Relaxed point defects in Sc3AlTe4Se2 (I41/amd)

Each is one defect in a periodic cell, named by the atoms that it adds and removes. Nearby atoms may have rearranged, and its site needn't be the most stable one. Unless it was free, the lattice is the bulk crystal's, which may come from another functional.

One interstitial Cu atom (Al4CuSc12Se8Te16), relaxed in r2SCAN+rVV10 with the lattice free:
41
Lattice="-8.1162 0 0 0 -8.1162 0 12.1742 12.1743 17.1928" pbc="T T T"
Te -6.037 -2.031 0.029
Te -2.058 -2.031 0.029
Al -4.047 -2.031 1.749
Te 0.011 -4.114 2.819
Te 0.011 0.052 2.819
Sc -6.037 2.028 2.876
Sc -2.058 2.028 2.876
Se -4.047 -4.149 2.974
Se -4.047 0.088 2.974
Cu 0.011 -2.031 4.287
Se -2.107 2.028 5.599
Se 2.129 2.028 5.599
Sc -4.047 0.038 5.698
Sc -4.047 4.017 5.698
Te -2.072 -2.031 5.755
Te 2.094 -2.031 5.755
Al 0.011 2.028 6.824
Te 0.011 0.038 8.545
Te 0.011 4.017 8.545
Te 4.069 0.055 8.638
Te 4.069 4 8.638
Sc 2.041 6.086 8.647
Sc 6.097 6.086 8.647
Al 4.069 2.028 10.39
Sc 8.127 4.116 11.481
Te 2.051 6.086 11.485
Te 6.087 6.086 11.485
Sc 8.127 8.055 11.481
Se 1.925 2.028 11.558
Se 6.212 2.028 11.558
Se 8.127 3.942 14.209
Se 8.127 8.229 14.209
Sc 2.1 2.028 14.285
Sc 6.038 2.028 14.285
Te 4.069 4.068 14.281
Te 4.069 8.104 14.281
Al 8.127 6.086 15.376
Sc 4.069 4.058 17.119
Te 6.154 6.086 17.128
Te 10.1 6.086 17.128
Sc 4.069 8.114 17.119
